Relaxed structures from a DFT study of these cases:
- Si vacancy in HfSi (Pnma)
- Hf on Si's site paired with interstitial Si in HfSi (Pnma)
- Si on Hf's site in HfSi (Pnma)
- Hf vacancy in HfSi (Pnma)
- interstitial Hf in HfSi (Pnma)
- Hf on Si's site in HfSi (Pnma)

They can include metastable forms and reference structures, such as a clean host or a free molecule. Learned potentials proposed many of the starting structures, and made any amorphous part.

A periodic cell (Hf49Si47), relaxed in r2SCAN:
96
Lattice="6.8676 0 10.4524 6.8676 0 -10.4524 6.8676 11.3133 0" pbc="T T T"
Si 13.439 10.387 -8.56
Hf 11.506 8.491 -8.494
Hf 9.082 2.885 -7.194
Hf 9.112 6.598 -7.19
Si 7.211 0.942 -7.089
Si 14.03 8.489 -7.115
Si 10.586 8.51 -5.963
Hf 5.665 2.814 -5.886
Si 10.582 4.75 -5.934
Hf 12.524 6.623 -5.887
Hf 12.533 10.384 -5.886
Hf 8.1 0.943 -4.553
Hf 8.073 4.727 -4.57
Hf 14.941 8.471 -4.57
Si 10.041 2.847 -4.501
Si 10.01 6.618 -4.509
Si 9.996 10.381 -4.502
Si 16.909 10.351 -4.501
Hf 4.656 0.943 -3.29
Si 6.586 2.828 -3.347
Si 6.575 6.592 -3.344
Si 13.442 6.606 -3.344
Hf 11.51 8.496 -3.279
Si 13.454 10.371 -3.347
Hf 11.485 0.943 -3.215
Hf 11.499 4.751 -3.245
Hf 9.101 6.598 -1.962
Hf 15.969 6.6 -1.962
Hf 9.091 10.358 -1.971
Si 7.171 0.942 -1.884
Hf 9.093 2.843 -1.939
Si 7.158 4.716 -1.893
Si 14.03 4.725 -1.875
Si 7.163 8.473 -1.875
Si 14.026 8.482 -1.893
Hf 15.961 10.355 -1.939
Si 3.705 0.943 -0.795
Si 10.575 0.943 -0.703
Hf 5.662 2.828 -0.665
Si 3.729 4.717 -0.738
Si 10.594 4.717 -0.714
Hf 5.66 6.596 -0.657
Hf 12.527 6.602 -0.657
Si 10.597 8.481 -0.738
Si 17.462 8.482 -0.714
Hf 12.529 10.37 -0.665
Hf 12.526 2.829 -0.643
Hf 19.393 10.369 -0.643
Hf 1.213 0.943 0.646
Hf 8.072 4.728 0.639
Hf 14.94 8.47 0.639
Hf 8.053 0.943 0.678
Si 3.135 2.841 0.694
Si 9.992 2.826 0.743
Hf 14.937 4.715 0.655
Si 10.01 6.598 0.724
Si 16.878 6.601 0.724
Hf 8.069 8.484 0.655
Si 10.002 10.357 0.694
Si 16.86 10.373 0.743
Hf 4.696 0.943 1.73
Si 13.439 2.812 1.892
Si 6.591 2.865 1.891
Si 6.573 6.616 1.875
Si 13.441 6.582 1.875
Si 13.458 10.333 1.891
Hf 11.492 0.943 1.966
Hf 4.644 4.728 1.955
Hf 11.506 4.707 1.959
Hf 11.512 8.47 1.955
Hf 9.057 2.803 3.277
Si 14.03 4.709 3.337
Si 7.199 4.772 3.309
Hf 9.112 6.6 3.262
Si 14.066 8.426 3.309
Hf 9.082 10.314 3.258
Hf 15.925 10.395 3.277
Si 7.012 0.943 3.374
Hf 3.981 0.943 4.381
Si 10.577 0.942 4.495
Si 10.586 4.688 4.489
Si 10.582 8.448 4.518
Hf 5.761 3.05 4.626
Hf 12.524 6.575 4.566
Hf 12.628 10.149 4.626
Hf 8.025 0.943 5.883
Hf 8.071 4.724 5.877
Si 10.01 6.58 5.943
Hf 14.939 8.474 5.877
Si 9.996 2.818 5.951
Si 6.564 2.845 7.153
Hf 11.51 4.702 7.173
Hf 11.499 8.447 7.208
Si 13.431 10.353 7.153
Hf 9.091 2.841 8.481
Si 7.165 0.942 8.575

A periodic cell (Hf47Si49), relaxed in r2SCAN:
96
Lattice="6.8676 0 10.4524 6.8676 0 -10.4524 6.8676 11.3133 0" pbc="T T T"
Si 13.453 10.373 -8.569
Hf 11.514 8.486 -8.497
Hf 9.114 2.811 -7.171
Hf 9.103 6.603 -7.186
Si 7.159 0.943 -7.109
Si 14.043 8.489 -7.121
Si 10.601 4.715 -5.967
Si 10.601 8.488 -5.958
Hf 5.674 2.834 -5.878
Hf 12.538 6.595 -5.891
Hf 12.542 10.366 -5.878
Hf 8.068 4.724 -4.577
Hf 14.935 8.476 -4.577
Hf 8.057 0.943 -4.547
Si 9.988 2.856 -4.46
Si 10.007 6.603 -4.504
Si 16.856 10.344 -4.461
Si 10.006 10.373 -4.501
Hf 4.63 0.943 -3.268
Si 6.569 2.831 -3.334
Hf 11.507 4.72 -3.271
Si 6.573 6.602 -3.347
Si 13.441 6.598 -3.347
Hf 11.502 8.483 -3.27
Si 13.436 10.368 -3.334
Hf 11.488 0.943 -3.237
Hf 9.097 6.594 -1.965
Hf 15.965 6.606 -1.965
Hf 9.093 10.377 -1.964
Si 7.157 0.943 -1.862
Hf 9.088 2.829 -1.939
Si 7.16 4.718 -1.887
Si 14.034 4.714 -1.891
Si 7.166 8.485 -1.891
Si 14.028 8.481 -1.887
Hf 15.956 10.371 -1.939
Si 3.74 0.943 -0.723
Si 10.595 0.943 -0.709
Hf 5.665 2.849 -0.668
Hf 12.54 2.827 -0.657
Si 3.711 4.713 -0.727
Si 10.599 4.71 -0.728
Hf 5.661 6.596 -0.659
Hf 12.529 6.603 -0.66
Si 10.579 8.487 -0.727
Si 17.467 8.49 -0.728
Hf 12.533 10.35 -0.668
Hf 19.407 10.373 -0.657
Hf 1.202 0.943 0.645
Hf 14.962 4.695 0.649
Hf 8.094 8.504 0.649
Hf 8.095 0.943 0.661
Si 10.01 2.831 0.738
Hf 8.075 4.711 0.66
Si 9.998 6.592 0.719
Si 16.865 6.608 0.719
Hf 14.942 8.489 0.66
Si 16.877 10.369 0.738
Si 3.24 2.78 0.777
Si 10.108 10.419 0.776
Si 6.48 2.77 1.886
Si 13.453 2.827 1.884
Hf 4.649 4.764 1.942
Si 6.597 6.613 1.876
Si 13.464 6.587 1.876
Hf 11.516 8.436 1.942
Si 13.347 10.43 1.886
Hf 11.511 0.943 1.957
Hf 11.514 4.714 1.956
Si 4.265 0.943 2.41
Si 7.174 0.943 3.33
Hf 9.108 2.827 3.267
Si 7.156 4.694 3.31
Si 14.043 4.711 3.332
Hf 9.103 6.597 3.267
Si 14.024 8.505 3.31
Hf 9.114 10.389 3.282
Hf 15.976 10.373 3.267
Si 10.612 0.943 4.495
Hf 5.632 2.802 4.544
Si 10.601 4.712 4.494
Si 10.601 8.485 4.485
Hf 12.499 10.397 4.544
Hf 12.538 6.605 4.561
Si 3.656 0.943 4.658
Hf 8.069 0.943 5.865
Hf 8.067 4.706 5.866
Si 10.007 6.597 5.948
Hf 14.934 8.494 5.866
Si 10.006 2.827 5.951
Si 6.564 2.825 7.096
Si 13.432 10.375 7.096
Hf 11.502 4.716 7.183
Hf 11.507 8.48 7.181
Hf 9.093 2.822 8.489
Si 7.165 0.943 8.56

A periodic cell (Hf47Si49), relaxed in r2SCAN:
96
Lattice="6.8676 0 10.4524 6.8676 0 -10.4524 6.8676 11.3133 0" pbc="T T T"
Si 13.445 10.369 -8.572
Hf 11.505 8.484 -8.496
Hf 9.082 2.835 -7.169
Hf 9.108 6.587 -7.185
Si 7.169 0.944 -7.123
Si 14.033 8.489 -7.111
Si 10.601 4.708 -5.954
Si 10.593 8.489 -5.956
Hf 5.668 2.829 -5.887
Hf 12.533 6.604 -5.88
Hf 12.535 10.372 -5.887
Hf 8.075 0.944 -4.567
Hf 8.076 4.708 -4.573
Hf 14.944 8.492 -4.573
Si 10.011 2.809 -4.494
Si 10.007 6.596 -4.501
Si 10.004 10.371 -4.504
Si 16.879 10.392 -4.494
Hf 4.64 0.944 -3.289
Hf 11.498 0.943 -3.259
Si 6.574 2.829 -3.346
Hf 11.505 4.711 -3.271
Si 6.57 6.597 -3.344
Si 13.438 6.604 -3.344
Hf 11.498 8.484 -3.267
Si 13.441 10.371 -3.346
Hf 9.097 6.597 -1.96
Hf 15.964 6.603 -1.96
Hf 9.092 10.361 -1.962
Si 7.174 0.943 -1.893
Hf 9.094 2.831 -1.949
Si 7.16 4.713 -1.886
Si 14.026 4.721 -1.886
Si 7.159 8.479 -1.886
Si 14.027 8.487 -1.886
Hf 15.962 10.369 -1.949
Si 3.697 0.944 -0.796
Si 10.592 0.943 -0.72
Hf 5.662 2.817 -0.659
Hf 12.534 2.827 -0.661
Si 3.716 4.702 -0.709
Si 10.595 4.712 -0.729
Hf 5.657 6.595 -0.656
Hf 12.524 6.605 -0.656
Si 10.584 8.497 -0.71
Si 17.463 8.488 -0.729
Hf 12.53 10.383 -0.66
Hf 19.402 10.373 -0.661
Hf 1.195 0.944 0.64
Hf 14.944 4.709 0.646
Hf 8.076 8.491 0.646
Hf 8.08 0.944 0.651
Si 10.009 2.83 0.727
Hf 8.064 4.709 0.659
Si 9.996 6.593 0.717
Si 16.864 6.607 0.717
Hf 14.932 8.491 0.658
Si 16.876 10.37 0.727
Si 3.214 2.77 0.787
Si 10.081 10.43 0.787
Si 5.075 0.941 1.4
Si 6.526 2.844 1.924
Si 13.445 2.831 1.88
Si 6.586 6.612 1.88
Si 13.454 6.588 1.88
Si 13.395 10.355 1.924
Hf 11.511 0.943 1.954
Hf 11.505 4.716 1.956
Hf 4.636 4.769 1.964
Hf 11.504 8.431 1.964
Si 7.151 0.944 3.343
Hf 9.093 2.826 3.26
Si 7.176 4.739 3.341
Si 14.033 4.711 3.341
Hf 9.108 6.614 3.268
Si 14.043 8.461 3.341
Hf 9.082 10.365 3.283
Hf 15.961 10.374 3.26
Si 3.761 0.944 4.435
Si 10.599 0.944 4.489
Si 10.593 4.711 4.497
Si 10.601 8.492 4.498
Hf 5.676 2.844 4.581
Hf 12.533 6.597 4.572
Hf 12.543 10.357 4.58
Hf 8.073 0.944 5.874
Si 10.004 2.829 5.948
Hf 8.068 4.715 5.881
Hf 14.936 8.486 5.881
Si 10.007 6.605 5.952
Si 6.572 2.826 7.106
Si 13.44 10.374 7.106
Hf 11.498 4.716 7.185
Hf 11.505 8.489 7.181
Hf 9.092 2.839 8.49
Si 7.166 0.943 8.562

A periodic cell (Hf49Si48), relaxed in r2SCAN:
97
Lattice="6.8676 0 10.4524 6.8676 0 -10.4524 6.8676 11.3133 0" pbc="T T T"
Si 13.433 10.383 -8.576
Hf 11.507 8.495 -8.505
Hf 8.866 2.874 -7.164
Hf 9.107 6.592 -7.202
Si 7.139 0.905 -7.101
Si 14.047 8.516 -7.111
Si 10.584 8.495 -5.967
Hf 5.651 2.821 -5.884
Si 10.596 4.746 -5.941
Hf 12.55 6.633 -5.887
Hf 12.517 10.368 -5.887
Hf 8.095 0.95 -4.57
Hf 8.069 4.72 -4.585
Hf 14.957 8.482 -4.574
Si 10.049 2.834 -4.489
Si 10.013 6.612 -4.513
Si 9.996 10.377 -4.512
Si 16.922 10.372 -4.494
Si 6.577 6.592 -3.35
Si 13.457 10.372 -3.361
Hf 4.657 0.938 -3.297
Si 6.581 2.826 -3.347
Si 13.453 6.614 -3.344
Hf 11.518 8.491 -3.293
Hf 11.507 0.972 -3.198
Hf 11.511 4.748 -3.242
Hf 9.093 6.589 -1.97
Hf 15.982 6.605 -1.978
Hf 9.089 10.351 -1.994
Si 7.16 0.94 -1.889
Hf 9.081 2.844 -1.941
Si 7.146 4.715 -1.899
Si 7.165 8.48 -1.893
Si 14.037 8.474 -1.912
Hf 15.958 10.361 -1.947
Si 14.047 4.736 -1.841
Si 3.712 0.926 -0.804
Si 10.591 8.459 -0.769
Si 10.566 0.947 -0.702
Hf 5.654 2.827 -0.664
Si 3.738 4.729 -0.722
Si 10.589 4.712 -0.719
Hf 5.664 6.622 -0.665
Hf 12.524 6.603 -0.666
Si 17.464 8.499 -0.733
Hf 12.533 10.332 -0.696
Hf 12.519 2.83 -0.628
Hf 19.39 10.371 -0.649
Hf 8.06 4.739 0.633
Hf 14.946 8.448 0.607
Hf 8.065 8.492 0.624
Si 9.944 10.289 0.648
Hf 8.032 0.931 0.679
Hf 1.217 0.951 0.662
Si 3.17 2.828 0.728
Si 9.969 2.827 0.747
Hf 14.932 4.706 0.668
Si 10.005 6.597 0.704
Si 16.839 6.641 0.685
Si 16.854 10.371 0.726
Hf 4.74 0.615 1.664
Si 13.382 2.814 1.887
Si 6.604 2.88 1.883
Hf 4.712 5.009 1.908
Si 13.434 6.583 1.859
Si 6.657 6.697 1.875
Hf 11.517 8.462 1.935
Si 13.543 10.246 1.885
Hf 11.467 0.931 1.965
Hf 11.48 4.721 1.953
Si 4.435 2.789 2.845
Hf 9.08 10.321 3.249
Hf 9.034 2.8 3.278
Si 7.268 4.844 3.297
Si 13.965 4.752 3.338
Hf 9.152 6.644 3.255
Si 14.088 8.404 3.307
Hf 15.945 10.377 3.273
Si 7.018 0.9 3.386
Hf 4.062 0.936 4.378
Si 10.566 0.943 4.497
Si 10.581 4.696 4.491
Si 10.595 8.478 4.514
Hf 12.517 6.597 4.564
Hf 12.667 10.123 4.621
Hf 5.965 3.147 4.777
Hf 8.034 0.948 5.901
Hf 8.121 4.759 5.912
Si 10.033 6.604 5.935
Hf 14.946 8.469 5.874
Si 10.003 2.82 5.958
Hf 11.509 4.707 7.176
Hf 11.51 8.457 7.203
Si 13.436 10.358 7.151
Si 6.608 2.849 7.251
Hf 9.11 2.845 8.503
Si 7.182 0.937 8.605
